Relaxed structures: Fm-3m NdS(100) on Fm-3m ThP(100)

1 cell of NdS(100) on 1 of ThP(100), with [01-1] along [011]; the film is strained by +2.1% and +2.1% in the plane and −0.4% along its normal. The learned potential PET-MAD placed the film on the substrate, for up to three pairs of terminations. DFT then relaxed up to 6 Å on each side of the interface, with the rest of the substrate held and the rest of the film rigid, and the same atoms of each slab alone.

The interface (5 Nd, 4 P, 5 S and 4 Th atoms), relaxed in r2SCAN+rVV10:
18
Lattice="4.1397 0 0 0 4.1397 0 0 0 38.4" pbc="T T F"
P 0.01 4.136 7.396
Th 2.078 2.066 7.602
Th 0.003 0.001 10.389
P 2.072 2.07 10.379
P 0.004 0.003 13.308
Th 2.074 2.073 13.27
Th 0.006 0.006 16.189
P 2.075 2.075 16.203
S 0.007 0.008 19.094
Nd 2.077 2.078 19.081
Nd 0.009 0.01 21.948
S 2.079 2.079 21.959
S 0.01 0.01 24.794
Nd 2.08 2.08 24.794
Nd 0.012 0.016 27.738
S 2.079 2.086 27.716
Nd 2.079 2.086 30.527
S 0.01 0.016 30.776

The strained slab of Fm-3m NdS(100) alone (5 Nd and 5 S atoms), relaxed in r2SCAN+rVV10:
10
Lattice="4.1397 0 0 0 4.1397 0 0 0 25.6" pbc="T T F"
S 0.013 0.016 6.978
Nd 2.083 2.086 7.294
Nd 0.013 0.015 9.933
S 2.083 2.085 9.998
S 0.014 0.013 12.8
Nd 2.084 2.083 12.8
Nd 0.016 0.019 15.744
S 2.083 2.088 15.722
Nd 2.083 2.089 18.533
S 0.014 0.019 18.782
